Relaxed point defects in KBiO3 (Pn-3)

Each is one defect in a periodic cell, named by the atoms that it adds and removes. Nearby atoms may have rearranged, and its site needn't be the most stable one. Unless it was free, the lattice is the bulk crystal's, which may come from another functional.

O in place of one Bi atom (Bi11K12O37, charge -3), loosely relaxed in r2SCAN:
60
Lattice="10.0379 0 0 0 10.0379 0 0 0 10.0379" pbc="T T T"
K 0.41 0.183 0.347
O 4.505 7.3 0.442
O 0.914 7.497 0.447
O 7.91 0.465 0.74
Bi 7.569 2.511 0.847
O 7.526 4.64 0.759
O 7.548 7.575 0.954
K 0.861 4.139 1.125
K 3.842 1.037 1.164
O 4.679 7.203 1.866
O 5.598 9.623 2.1
O 5.235 5.955 2.203
O 6.11 2.62 2.405
Bi 7.512 6.032 2.416
Bi 7.519 9.206 2.416
O 8.956 2.632 2.511
O 9.571 6.003 2.48
O 2.26 9.267 2.483
Bi 1.132 7.556 2.642
O 2.193 5.812 2.671
O 9.592 9.082 2.685
O 7.296 7.585 3.866
K 0.898 0.905 4.121
Bi 7.478 2.557 4.064
K 4.081 4.544 4.066
O 7.326 4.697 4.111
O 7.585 0.471 4.152
K 4.843 9.844 4.593
K 0.083 4.955 4.827
O 0.864 7.544 4.786
O 4.21 7.291 4.866
O 5.79 2.545 5.318
O 9.153 2.532 5.385
K 9.008 9.062 5.903
O 2.462 9.593 5.911
O 2.444 5.299 5.973
Bi 2.581 7.44 6.004
O 2.42 2.424 6.171
K 6.085 6.017 6.179
O 4.658 0.757 7.387
O 7.547 1.048 7.439
Bi 5.901 2.42 7.437
Bi 2.528 0.797 7.546
Bi 9.133 2.472 7.51
O 7.479 3.858 7.505
O 4.6 4.071 7.488
O 0.329 4.156 7.51
O 0.369 0.785 7.569
Bi 2.455 4.025 7.574
O 1.205 7.491 7.636
O 4.006 7.372 7.723
O 2.519 2.4 8.984
K 9.154 6.034 9.128
O 2.75 9.589 9.228
O 2.42 5.256 9.272
Bi 2.583 7.422 9.266
K 5.938 9.285 9.318
O 5.894 2.269 9.581
O 9.246 2.651 9.614
K 4.921 4.689 10.034

O in place of one Bi atom (Bi11K12O37, charge +2, atomic moments summing to 0.8 μB), loosely relaxed in r2SCAN:
60
Lattice="10.0379 0 0 0 10.0379 0 0 0 10.0379" pbc="T T T"
O 4.517 7.568 0.022
K 5.004 4.904 0.085
O 1.159 7.454 0.597
O 7.332 0.298 0.895
K 4.185 0.74 0.942
Bi 7.478 2.457 0.883
K 0.935 3.824 0.852
O 7.606 4.631 0.86
O 7.857 7.517 1.092
O 4.844 7.504 2.092
O 5.478 6.369 2.384
O 5.451 8.665 2.396
O 6.041 2.524 2.468
O 8.859 2.451 2.511
O 9.955 5.817 2.542
Bi 7.864 5.904 2.477
Bi 7.763 9.11 2.505
O 9.84 9.314 2.533
Bi 1.062 7.628 2.688
O 2.549 9.198 2.821
O 2.767 6.413 3.326
O 7.723 7.498 3.891
O 7.337 0.322 4.1
K 0.998 1.166 4.122
Bi 7.444 2.495 4.093
K 4.027 4.097 4.12
O 7.34 4.673 4.069
O 3.455 7.326 4.135
K 4.729 0.048 4.719
O 0.609 7.594 4.77
K 9.868 5.048 5.185
O 5.797 2.535 5.351
O 9.091 2.461 5.379
O 2.422 5.391 5.932
O 2.396 9.628 5.884
Bi 2.284 7.518 6.01
K 8.937 9.229 5.971
O 2.493 2.505 6.121
K 5.966 5.988 6.05
O 4.625 0.814 7.432
O 3.895 7.526 7.409
O 0.364 0.858 7.475
Bi 2.498 0.893 7.536
O 7.495 1.076 7.479
Bi 5.889 2.488 7.488
Bi 9.087 2.487 7.535
O 7.497 3.907 7.515
O 4.625 4.165 7.492
Bi 2.495 4.087 7.559
O 0.359 4.117 7.669
O 1.023 7.538 7.702
K 6.182 9.129 8.784
O 2.549 2.48 8.959
K 9.198 6.012 9.114
Bi 2.602 7.514 9.143
O 2.488 5.396 9.221
O 2.531 9.631 9.198
O 5.845 2.41 9.628
O 9.131 2.368 9.67
K 9.917 9.781 9.857

O in place of one Bi atom (Bi11K12O37, charge +4, atomic moments summing to 0.9 μB), loosely relaxed in r2SCAN:
60
Lattice="10.0379 0 0 0 10.0379 0 0 0 10.0379" pbc="T T T"
K 4.928 4.749 0.082
O 4.724 7.473 0.274
O 7.579 4.629 0.721
O 7.376 0.306 0.765
Bi 7.492 2.46 0.813
K 0.918 3.792 0.844
O 1.143 7.325 0.764
K 4.142 0.963 0.927
O 8.076 7.526 1.081
O 4.814 7.507 1.756
O 5.398 8.722 2.181
O 5.451 6.315 2.263
O 6.031 2.532 2.378
Bi 7.703 5.848 2.374
Bi 7.66 9.167 2.409
O 8.831 2.475 2.473
O 9.805 9.475 2.541
O 9.84 5.612 2.593
Bi 0.464 7.565 2.718
O 2.615 8.373 3.074
O 3.212 7.199 3.471
O 8.05 7.514 3.732
O 7.252 0.313 4.035
Bi 7.403 2.501 4.031
O 7.189 4.703 4.01
K 1.016 1.288 4.138
K 4.112 4.217 4.127
O 3.963 7.379 4.58
K 4.709 0.084 4.728
O 0.683 7.505 4.789
O 5.768 2.536 5.302
O 9.048 2.468 5.332
K 9.671 5.086 5.285
O 2.371 5.456 5.908
K 8.928 9.269 5.91
O 2.379 9.588 5.913
O 2.499 2.502 6.134
K 6.051 6.019 6.186
Bi 2.259 7.53 6.192
O 0.385 0.844 7.448
O 4.605 0.812 7.405
O 7.49 1.074 7.418
Bi 5.892 2.491 7.433
Bi 9.087 2.474 7.498
O 7.507 3.909 7.469
Bi 2.499 4.081 7.546
O 4.615 4.181 7.455
Bi 2.506 0.904 7.574
O 3.867 7.5 7.589
O 0.379 4.105 7.659
O 1 7.577 7.846
K 6.122 9.143 8.745
O 2.58 2.489 8.983
K 9.129 5.981 9.028
O 2.495 5.402 9.256
Bi 2.586 7.503 9.292
O 2.575 9.608 9.314
O 5.866 2.38 9.552
O 9.153 2.351 9.621
K 9.868 9.707 9.776

O in place of one Bi atom (Bi11K12O37, charge -2, atomic moments summing to 0.9 μB), loosely relaxed in r2SCAN:
60
Lattice="10.0379 0 0 0 10.0379 0 0 0 10.0379" pbc="T T T"
K 4.821 4.672 0.1
K 0.371 0.201 0.326
O 4.461 7.334 0.423
O 0.924 7.525 0.435
O 7.821 0.443 0.788
O 7.442 4.65 0.793
Bi 7.537 2.518 0.857
O 7.598 7.575 0.976
K 3.88 0.984 1.131
K 0.907 4.091 1.12
O 4.598 7.29 1.854
O 5.583 9.39 2.112
O 5.272 6.116 2.22
O 6.074 2.491 2.418
Bi 7.583 6.021 2.424
Bi 7.618 9.168 2.447
O 8.919 2.628 2.512
O 9.635 5.984 2.457
O 2.333 9.256 2.486
O 2.261 5.814 2.613
Bi 1.2 7.553 2.624
O 9.674 9.101 2.682
O 7.381 7.565 3.877
K 4.118 4.581 4.043
O 7.529 0.434 4.138
K 0.952 0.944 4.114
Bi 7.454 2.542 4.071
O 7.268 4.691 4.068
K 4.827 9.882 4.631
O 0.887 7.526 4.749
K 0.078 4.954 4.848
O 4.232 7.315 4.866
O 5.78 2.556 5.331
O 9.127 2.514 5.374
K 9.065 9.064 5.914
O 2.449 9.6 5.915
O 2.461 5.308 5.96
Bi 2.586 7.448 5.98
O 2.428 2.438 6.17
K 6.094 6.013 6.191
O 4.647 0.772 7.409
Bi 2.518 0.813 7.545
O 7.529 1.057 7.458
Bi 5.888 2.438 7.456
Bi 9.12 2.474 7.511
O 7.477 3.864 7.506
O 0.327 4.146 7.512
O 4.601 4.094 7.534
O 0.361 0.799 7.575
Bi 2.457 4.044 7.568
O 1.174 7.498 7.587
O 3.988 7.39 7.728
O 2.509 2.421 8.984
K 9.154 5.996 9.139
Bi 2.532 7.448 9.21
K 5.986 9.231 9.233
O 2.717 9.595 9.223
O 2.387 5.297 9.257
O 5.877 2.28 9.601
O 9.207 2.648 9.632

K in place of one O atom (Bi12K13O35, charge +1), loosely relaxed in r2SCAN:
60
Lattice="10.0379 0 0 0 10.0379 0 0 0 10.0379" pbc="T T T"
O 0.885 7.487 0.343
O 4.184 7.774 0.351
K 4.064 0.82 0.618
Bi 7.66 2.58 0.723
O 7.565 4.69 0.825
O 7.304 0.492 0.949
K 1.117 4.123 0.978
O 7.497 7.611 1.084
O 5.402 5.955 2.375
O 9.663 9.221 2.397
O 8.798 2.556 2.497
O 9.663 5.911 2.478
Bi 7.531 5.982 2.481
O 2.541 6.197 2.466
Bi 0.922 7.578 2.466
Bi 4.142 7.617 2.483
O 2.531 9.03 2.525
Bi 7.544 9.176 2.541
O 5.397 9.309 2.697
K 3.856 1.052 3.999
O 7.546 7.554 3.959
K 0.71 0.847 4.119
K 4.102 4.447 4.133
O 7.247 4.612 4.063
O 7.712 0.377 4.229
Bi 7.604 2.516 4.248
O 4.209 7.385 4.619
O 0.882 7.678 4.597
K 9.878 5.244 5.107
O 5.783 2.356 5.34
O 9.293 2.651 5.385
K 5.725 9.329 5.689
O 2.438 5.429 5.842
O 2.652 9.673 5.79
Bi 2.541 7.545 5.882
O 2.566 2.51 6.053
K 6.111 5.968 6.087
K 9.14 8.925 6.099
O 0.399 0.843 7.324
O 4.646 4.195 7.367
Bi 2.52 0.903 7.464
O 7.56 1.111 7.528
Bi 5.883 2.498 7.512
Bi 9.202 2.526 7.49
O 7.535 3.891 7.467
Bi 2.521 4.141 7.485
O 1.119 7.556 7.477
O 3.977 7.561 7.489
O 0.405 4.204 7.557
O 4.653 0.797 7.658
O 2.542 2.519 8.868
K 9.157 5.972 9.101
Bi 2.534 7.554 9.09
K 6.151 9.012 9.108
O 2.39 9.666 9.106
O 2.554 5.431 9.154
O 9.358 2.522 9.611
O 5.853 2.595 9.662
K 5.154 5.248 9.823
K 9.86 9.897 9.842

K in place of one O atom (Bi12K13O35, charge +3), loosely relaxed in r2SCAN:
60
Lattice="10.0379 0 0 0 10.0379 0 0 0 10.0379" pbc="T T T"
K 0.142 9.986 0.035
O 0.921 7.354 0.385
O 4.216 7.547 0.393
K 0.983 4.096 0.633
O 7.587 0.328 0.886
Bi 7.637 2.43 0.966
O 7.663 4.536 0.96
K 3.997 0.922 1.102
O 7.608 7.421 1.177
O 9.217 2.475 2.454
O 5.47 5.822 2.532
Bi 0.961 7.436 2.521
Bi 4.172 7.483 2.516
O 2.557 8.866 2.484
O 5.491 9.144 2.512
Bi 7.604 9.055 2.54
O 9.706 9.084 2.508
Bi 7.582 5.849 2.61
O 2.57 6.038 2.553
O 6.324 2.393 2.7
O 9.712 5.753 2.71
K 1.307 3.971 3.882
K 1.105 0.65 4.032
O 7.593 7.471 4.022
Bi 7.934 2.453 4.057
O 7.785 0.368 4.237
K 4.504 4.09 4.238
O 7.411 4.502 4.315
O 4.238 7.452 4.639
O 0.926 7.651 4.649
K 5.234 9.92 5.066
O 9.496 2.713 5.374
K 9.467 5.715 5.714
O 2.477 5.39 5.799
Bi 2.583 7.534 5.921
O 2.647 9.667 5.877
O 2.509 2.524 6.062
K 6.054 6.243 6.142
K 9.155 9.088 6.128
O 7.524 1.299 7.077
O 4.757 4.133 7.164
O 4.76 0.945 7.415
O 0.433 0.886 7.506
Bi 2.586 0.916 7.502
Bi 9.236 2.563 7.51
Bi 2.574 4.136 7.459
O 1.151 7.518 7.522
O 3.994 7.502 7.515
O 7.577 3.976 7.581
O 0.44 4.213 7.723
Bi 5.974 2.574 7.751
O 2.703 2.538 8.871
O 2.694 5.383 9.111
Bi 2.576 7.516 9.121
K 5.913 9.124 9.135
K 8.965 6.097 9.192
O 2.681 9.662 9.153
O 9.165 2.395 9.609
O 5.892 2.422 9.802
K 5.178 5.097 9.987

K in place of one O atom (Bi12K13O35, charge +2, atomic moments summing to 0.8 μB), loosely relaxed in r2SCAN:
60
Lattice="10.0379 0 0 0 10.0379 0 0 0 10.0379" pbc="T T T"
K 0.144 9.986 0.025
O 0.935 7.35 0.365
O 4.222 7.534 0.369
K 0.98 4.113 0.629
O 7.603 0.322 0.88
O 7.677 4.543 0.949
Bi 7.632 2.429 1.021
K 4.027 0.954 1.119
O 7.613 7.421 1.16
O 5.458 5.832 2.492
O 2.572 6.038 2.546
Bi 0.962 7.434 2.509
Bi 4.18 7.479 2.494
O 2.561 8.863 2.479
O 5.482 9.132 2.474
Bi 7.609 9.051 2.536
O 9.726 9.074 2.474
O 6.249 2.399 2.645
O 9.113 2.485 2.585
Bi 7.584 5.848 2.603
O 9.731 5.758 2.678
K 1.269 3.949 3.875
O 7.604 7.469 4.004
K 1.019 0.654 4.059
O 7.767 0.28 4.218
Bi 7.781 2.439 4.213
K 4.517 4.112 4.213
O 7.388 4.593 4.292
O 4.232 7.449 4.627
O 0.917 7.652 4.645
K 5.198 9.946 5.008
O 9.521 2.731 5.435
K 9.467 5.684 5.707
O 2.463 5.386 5.794
Bi 2.578 7.532 5.903
O 2.637 9.667 5.868
O 2.521 2.522 6.058
K 6.061 6.254 6.124
K 9.142 9.088 6.14
O 7.566 1.257 7.163
O 4.772 4.128 7.158
O 4.775 0.942 7.385
O 0.465 0.873 7.53
Bi 2.608 0.917 7.5
Bi 9.266 2.563 7.535
Bi 2.593 4.13 7.457
O 1.156 7.524 7.516
O 3.994 7.505 7.492
O 7.598 3.982 7.569
Bi 6.009 2.565 7.746
O 0.47 4.222 7.776
O 2.726 2.536 8.874
O 2.725 5.384 9.104
Bi 2.587 7.513 9.109
K 8.963 6.097 9.194
K 5.911 9.146 9.153
O 2.712 9.661 9.152
O 9.172 2.408 9.644
O 5.908 2.424 9.787
K 5.201 5.083 9.98

K in place of one Bi atom (Bi11K13O36, charge -4), loosely relaxed in r2SCAN:
60
Lattice="10.0379 0 0 0 10.0379 0 0 0 10.0379" pbc="T T T"
K 5.059 5.083 0.052
O 4.218 7.568 0.122
K 0.28 0.15 0.289
O 0.816 7.479 0.329
O 7.75 0.408 0.758
O 7.703 4.585 0.791
Bi 7.591 2.493 0.889
K 3.892 0.926 1.003
K 0.823 4.194 1
O 7.317 7.502 1.072
O 9.524 5.99 2.437
O 2.173 9.214 2.362
O 5.532 9.683 2.393
O 6.22 2.512 2.51
O 9.043 2.506 2.507
Bi 7.453 5.897 2.531
Bi 0.988 7.527 2.507
K 4.266 7.522 2.512
Bi 7.452 9.152 2.484
O 5.533 5.365 2.621
O 9.522 9.063 2.581
O 2.175 5.84 2.651
O 7.318 7.546 3.943
K 0.821 0.822 4.014
K 3.894 4.066 3.998
Bi 7.593 2.524 4.128
O 7.701 0.43 4.225
O 7.754 4.608 4.259
K 0.286 4.866 4.727
O 0.826 7.573 4.684
O 4.231 7.518 4.906
K 5.051 9.995 4.956
O 9.26 2.463 5.431
O 5.874 2.603 5.393
O 2.431 9.708 5.838
O 2.567 5.357 5.909
K 5.957 5.868 5.857
Bi 2.528 7.526 5.919
K 9.058 9.004 5.992
O 2.468 2.532 6.115
O 0.341 0.82 7.541
Bi 2.479 0.898 7.492
O 4.627 0.862 7.507
O 7.517 1.1 7.501
Bi 5.911 2.509 7.528
Bi 9.141 2.511 7.527
O 0.344 4.203 7.509
O 1.079 7.523 7.525
O 3.877 7.515 7.532
O 7.517 3.921 7.556
Bi 2.482 4.125 7.559
O 4.629 4.158 7.551
O 2.466 2.49 8.935
K 9.051 6.047 9.057
Bi 2.521 7.531 9.137
O 2.552 9.698 9.135
O 2.434 5.348 9.219
K 5.965 9.18 9.187
O 9.262 2.554 9.624
O 5.873 2.42 9.663

K in place of one Bi atom (Bi11K13O36, charge -3, atomic moments summing to 0.9 μB), loosely relaxed in r2SCAN:
60
Lattice="10.0379 0 0 0 10.0379 0 0 0 10.0379" pbc="T T T"
O 4.264 7.529 0.025
K 5.039 5.003 0.091
K 0.317 0.217 0.336
O 0.8 7.483 0.322
O 7.786 0.411 0.762
O 7.685 4.588 0.804
Bi 7.599 2.492 0.891
K 3.895 0.999 0.996
K 0.813 4.205 0.991
O 7.284 7.493 1.084
O 5.516 9.682 2.334
O 9.52 5.995 2.44
O 2.191 9.178 2.366
O 6.216 2.514 2.507
O 9.05 2.507 2.508
Bi 7.44 5.896 2.542
Bi 0.962 7.528 2.508
K 4.273 7.528 2.507
Bi 7.44 9.159 2.474
O 9.52 9.061 2.577
O 5.514 5.374 2.681
O 2.191 5.878 2.651
O 7.284 7.561 3.932
K 0.811 0.812 4.027
K 3.892 4.019 4.015
Bi 7.596 2.526 4.124
O 7.682 0.43 4.212
O 7.786 4.606 4.252
K 0.315 4.8 4.68
O 0.802 7.572 4.693
K 5.034 0.016 4.92
O 4.259 7.527 4.987
O 9.26 2.444 5.434
O 5.878 2.615 5.395
O 2.439 9.679 5.844
O 2.566 5.386 5.913
K 6.012 5.807 5.852
Bi 2.472 7.527 5.917
K 8.984 9.019 6.012
O 2.472 2.529 6.113
O 0.359 0.811 7.544
Bi 2.485 0.895 7.495
O 4.62 0.861 7.501
O 7.523 1.1 7.497
Bi 5.916 2.509 7.527
Bi 9.152 2.509 7.527
O 0.359 4.206 7.505
O 1.081 7.527 7.527
O 3.935 7.525 7.528
O 7.523 3.917 7.555
Bi 2.485 4.122 7.558
O 4.62 4.156 7.554
O 2.471 2.488 8.941
K 8.987 6.035 9.04
Bi 2.473 7.527 9.139
O 2.566 9.668 9.141
O 2.437 5.374 9.211
K 6.018 9.245 9.195
O 9.265 2.573 9.619
O 5.882 2.404 9.658

Bi in place of one O atom (Bi13K12O35, charge +1), relaxed in r2SCAN:
60
Lattice="10.0379 0 0 0 10.0379 0 0 0 10.0379" pbc="T T T"
K 0.031 9.903 0.047
O 4.174 7.403 0.323
O 0.901 7.308 0.366
K 1.017 4.149 0.816
O 7.63 0.293 0.987
K 3.916 0.957 0.966
O 7.513 4.516 0.991
Bi 7.449 2.39 1.135
O 7.568 7.433 1.17
O 5.37 5.795 2.415
Bi 4.105 7.448 2.449
O 5.402 9.088 2.36
O 9.614 5.744 2.524
O 2.509 6.025 2.499
Bi 0.892 7.412 2.511
O 2.503 8.861 2.494
O 5.948 2.32 2.637
Bi 7.479 5.837 2.581
Bi 7.541 9.017 2.592
O 9.675 9.078 2.605
O 8.743 2.483 2.83
K 0.842 1.071 3.915
K 4.021 4.148 3.937
O 7.484 7.383 4.006
O 7.427 0.103 4.316
K 4.294 0.517 4.287
Bi 7.36 2.273 4.439
O 7.127 4.636 4.421
O 0.824 7.4 4.621
O 4.208 7.471 4.595
K 9.911 4.898 5.074
O 9.295 2.356 5.562
O 2.377 5.317 5.695
Bi 2.509 7.438 5.844
O 2.269 9.563 5.759
O 2.627 2.383 5.954
K 6.101 8.682 6.04
K 9.431 9.178 6.048
Bi 6.478 5.449 6.296
O 4.797 4.324 6.777
O 4.682 0.397 7.215
Bi 2.62 4.057 7.312
Bi 2.628 0.756 7.424
O 7.641 4.121 7.447
O 3.937 7.43 7.425
O 1.119 7.434 7.498
O 7.672 0.972 7.6
Bi 9.202 2.435 7.635
Bi 5.824 2.197 7.682
O 0.57 0.886 7.756
O 0.534 4.021 7.752
O 3.223 2.48 8.629
O 2.677 5.287 9.008
Bi 2.542 7.432 9.071
K 9.04 5.906 9.16
O 2.626 9.568 9.151
K 6.004 9.032 9.394
O 5.869 2.267 9.797
O 9.084 2.548 9.773
K 5.105 4.89 9.922

Bi in place of one O atom (Bi13K12O35, charge +3), loosely relaxed in r2SCAN:
60
Lattice="10.0379 0 0 0 10.0379 0 0 0 10.0379" pbc="T T T"
K 4.96 4.953 0.066
O 0.948 7.408 0.294
O 4.224 7.496 0.294
K 0.884 4.171 0.718
K 3.596 1.107 0.8
O 7.556 4.664 0.839
Bi 7.474 2.633 0.882
O 7.593 7.584 0.972
Bi 7.718 9.3 2.336
O 5.365 9.389 2.27
O 9.704 5.897 2.441
Bi 1.012 7.534 2.428
Bi 4.189 7.601 2.408
O 2.599 8.99 2.397
O 8.748 2.222 2.495
O 5.497 5.966 2.546
O 2.632 6.149 2.464
Bi 7.607 6.088 2.464
O 9.865 9.23 2.539
O 5.947 2.362 2.602
K 3.875 4.153 3.764
O 7.593 7.755 3.791
Bi 4.945 0.738 3.936
K 1.112 1.114 3.901
O 7.593 4.697 4.079
Bi 7.527 2.62 4.195
O 7.016 0.456 4.337
O 1.027 7.464 4.548
O 4.363 7.809 4.545
K 0.125 5.01 4.999
O 9.211 2.391 5.343
O 5.76 2.647 5.328
K 9.389 9.089 5.724
O 2.572 9.696 5.667
O 2.779 5.402 5.804
Bi 2.668 7.554 5.817
K 5.81 5.615 5.889
O 2.562 2.517 5.98
K 6.233 8.746 6.26
O 4.712 0.721 7.291
O 0.414 0.802 7.404
Bi 2.554 0.859 7.359
O 7.552 1.004 7.448
Bi 2.555 4.08 7.433
O 1.219 7.546 7.388
O 4.059 7.541 7.436
Bi 5.926 2.385 7.504
Bi 9.173 2.43 7.513
O 7.529 3.788 7.51
O 0.392 4.102 7.575
O 4.688 4.022 7.658
O 2.529 2.431 8.79
K 9.029 6.1 8.915
Bi 2.587 7.49 9.014
O 2.608 9.62 9.024
O 2.539 5.366 9.063
K 5.864 9.229 9.369
O 5.892 2.087 9.708
O 9.109 2.315 9.689
K 0.047 9.87 9.875

Bi in place of one O atom (Bi13K12O35, charge +5), loosely relaxed in r2SCAN:
60
Lattice="10.0379 0 0 0 10.0379 0 0 0 10.0379" pbc="T T T"
K 9.918 9.955 0.049
O 0.92 7.446 0.329
O 4.234 7.695 0.384
O 7.393 0.488 0.93
K 0.979 4.172 0.901
O 7.6 4.676 0.897
Bi 7.523 2.584 0.962
K 4.011 0.998 1.191
O 7.515 7.651 1.151
O 9.055 2.54 2.448
O 2.566 6.241 2.426
O 9.673 5.928 2.516
O 5.463 6.031 2.459
Bi 7.559 6.025 2.541
Bi 0.932 7.583 2.488
Bi 4.147 7.675 2.514
O 2.508 9.042 2.527
Bi 7.509 9.218 2.593
O 9.63 9.211 2.579
O 6.156 2.587 2.666
O 5.394 9.339 2.819
K 3.943 4.436 3.687
K 0.871 1.009 3.849
Bi 7.763 2.596 4.032
O 7.567 7.59 4.007
O 7.471 4.66 4.223
O 7.572 0.519 4.3
O 4.234 7.386 4.636
O 0.98 7.631 4.636
K 9.949 5.245 5.136
Bi 4.006 1.499 5.213
O 9.274 2.601 5.444
O 2.563 5.369 5.818
K 6.013 8.936 5.767
O 2.696 9.812 5.805
Bi 2.616 7.536 5.891
K 9.243 9.024 5.936
O 2.244 2.347 6.013
K 5.962 5.801 6.042
O 4.641 3.466 6.474
O 4.642 0.85 7.153
O 7.449 1.122 7.414
Bi 2.461 4.093 7.403
Bi 9.095 2.555 7.541
O 7.399 3.918 7.531
O 4.023 7.551 7.505
O 1.257 7.813 7.497
O 0.236 0.806 7.586
O 0.386 4.16 7.637
Bi 2.286 0.758 7.659
Bi 5.917 2.46 7.794
O 2.775 2.502 8.744
O 2.712 5.354 9.031
K 9.023 6.096 9.109
Bi 2.604 7.515 9.139
K 6.076 9.052 9.182
O 2.67 9.688 9.299
O 9.092 2.535 9.627
O 5.698 2.563 9.805
K 5.2 5.261 9.966

Bi in place of one O atom (Bi13K12O35, charge -1), loosely relaxed in r2SCAN:
60
Lattice="10.0379 0 0 0 10.0379 0 0 0 10.0379" pbc="T T T"
O 4.123 7.733 0.287
O 0.847 7.399 0.372
K 3.665 0.612 0.69
O 7.663 0.311 0.754
Bi 7.772 2.503 0.839
O 7.907 4.691 0.776
K 0.944 4.158 1.05
O 7.182 7.499 1.156
O 5.536 4.883 2.424
O 9.612 9.097 2.395
Bi 5.337 2.539 2.468
O 9.167 2.508 2.514
Bi 7.494 5.837 2.505
O 2.523 6.124 2.51
Bi 0.93 7.526 2.507
Bi 4.184 7.526 2.506
O 2.525 8.929 2.5
Bi 7.485 9.219 2.508
O 5.542 0.115 2.569
O 9.62 5.947 2.618
O 7.191 7.547 3.859
K 0.921 0.854 3.977
O 7.903 0.327 4.24
Bi 7.742 2.509 4.173
K 3.643 4.392 4.312
O 7.646 4.709 4.259
O 0.846 7.663 4.641
O 4.122 7.335 4.723
K 9.942 5.228 5.227
K 5.304 9.783 5.245
O 5.904 2.508 5.405
O 9.357 2.602 5.417
O 2.569 9.696 5.767
Bi 2.494 7.573 5.944
K 6.03 5.925 5.979
O 2.518 2.578 6.116
O 2.333 5.465 6.061
K 9.086 8.995 6.097
O 0.372 0.853 7.364
Bi 2.495 0.909 7.428
O 4.602 4.224 7.446
O 7.554 1.095 7.521
Bi 5.868 2.511 7.537
Bi 9.151 2.51 7.523
O 1.034 7.525 7.525
O 3.918 7.528 7.525
O 4.602 0.798 7.623
O 7.554 3.925 7.566
Bi 2.496 4.111 7.625
O 0.374 4.167 7.671
O 2.506 2.441 8.936
K 9.097 6.053 8.959
O 2.33 9.591 8.986
Bi 2.494 7.486 9.106
K 6.045 9.128 9.069
O 2.568 5.364 9.285
O 9.383 2.428 9.631
O 5.903 2.518 9.681
K 5.328 5.304 9.792
K 9.963 9.842 9.836

Bi in place of one O atom (Bi13K12O35, charge +2, atomic moments summing to 0.9 μB), loosely relaxed in r2SCAN:
60
Lattice="10.0379 0 0 0 10.0379 0 0 0 10.0379" pbc="T T T"
K 5.024 4.97 0.005
O 0.952 7.421 0.294
O 4.228 7.506 0.301
K 0.913 4.182 0.738
K 3.591 1.121 0.845
Bi 7.509 2.569 0.823
O 7.587 4.647 0.842
O 7.583 7.598 0.969
O 5.343 9.392 2.321
O 9.714 5.897 2.427
Bi 7.608 6.066 2.428
Bi 1.005 7.536 2.434
Bi 4.19 7.606 2.424
O 2.588 8.986 2.401
Bi 7.696 9.302 2.368
O 5.489 5.965 2.531
O 2.63 6.154 2.469
O 8.811 2.231 2.558
O 9.858 9.226 2.553
O 5.863 2.303 2.714
K 3.896 4.152 3.762
O 7.586 7.717 3.79
K 1.09 1.152 3.885
Bi 4.953 0.761 4.043
O 7.586 4.693 4.056
Bi 7.53 2.607 4.166
O 7.032 0.431 4.402
O 1.007 7.434 4.554
O 4.347 7.78 4.569
K 0.11 4.985 4.98
O 9.19 2.394 5.373
O 5.798 2.671 5.359
K 9.409 9.133 5.692
O 2.455 9.664 5.666
O 2.756 5.398 5.781
K 5.83 5.615 5.84
Bi 2.646 7.539 5.824
O 2.548 2.514 5.954
K 6.252 8.708 6.283
O 4.703 0.715 7.125
Bi 2.555 0.855 7.336
O 0.425 0.806 7.405
Bi 2.559 4.081 7.417
O 1.21 7.519 7.408
O 4.054 7.534 7.432
O 7.551 1.002 7.533
Bi 5.915 2.389 7.512
Bi 9.18 2.441 7.527
O 7.529 3.795 7.543
O 0.413 4.122 7.544
O 4.679 4.053 7.578
O 2.575 2.424 8.768
K 9.039 6.067 8.928
Bi 2.593 7.488 9.019
O 2.648 9.625 9.017
O 2.559 5.364 9.065
K 5.828 9.294 9.386
O 5.752 2.15 9.63
O 9.233 2.374 9.651
K 0.055 9.883 9.878

Bi in place of one O atom (Bi13K12O35, charge +4, atomic moments summing to 0.8 μB), loosely relaxed in r2SCAN:
60
Lattice="10.0379 0 0 0 10.0379 0 0 0 10.0379" pbc="T T T"
K 9.92 9.951 0.049
O 0.921 7.436 0.324
O 4.244 7.682 0.377
O 7.405 0.485 0.948
K 0.971 4.187 0.882
O 7.614 4.687 0.906
Bi 7.521 2.588 0.986
O 7.518 7.651 1.147
K 4.01 1.001 1.191
O 2.57 6.236 2.415
O 9.015 2.553 2.504
O 9.683 5.93 2.52
O 5.464 6.033 2.453
Bi 7.565 6.034 2.545
Bi 0.934 7.581 2.484
Bi 4.151 7.67 2.506
O 2.51 9.037 2.519
Bi 7.512 9.211 2.597
O 9.639 9.208 2.575
O 6.123 2.595 2.667
O 5.389 9.333 2.801
K 3.95 4.44 3.692
K 0.844 1.028 3.853
O 7.571 7.594 4.015
Bi 7.703 2.599 4.087
O 7.467 4.693 4.219
O 7.556 0.491 4.296
O 4.234 7.384 4.626
O 0.971 7.622 4.628
K 9.945 5.229 5.14
Bi 3.998 1.499 5.19
O 9.27 2.589 5.466
O 2.556 5.387 5.802
K 6.006 8.932 5.769
O 2.666 9.797 5.776
Bi 2.611 7.543 5.88
K 9.253 9.051 5.931
O 2.232 2.34 5.99
K 5.954 5.795 6.045
O 4.625 3.466 6.416
O 4.615 0.837 7.129
O 7.462 1.115 7.444
Bi 2.483 4.087 7.381
O 7.425 3.936 7.54
O 4.025 7.569 7.492
O 1.253 7.793 7.495
O 0.252 0.805 7.606
Bi 9.101 2.554 7.562
Bi 2.304 0.745 7.651
O 0.413 4.157 7.656
Bi 5.92 2.472 7.796
O 2.813 2.495 8.728
O 2.742 5.356 9.017
K 9.023 6.089 9.098
Bi 2.609 7.507 9.134
K 6.062 9.091 9.195
O 2.67 9.672 9.305
O 9.105 2.535 9.656
O 5.71 2.563 9.829
K 5.218 5.251 9.97
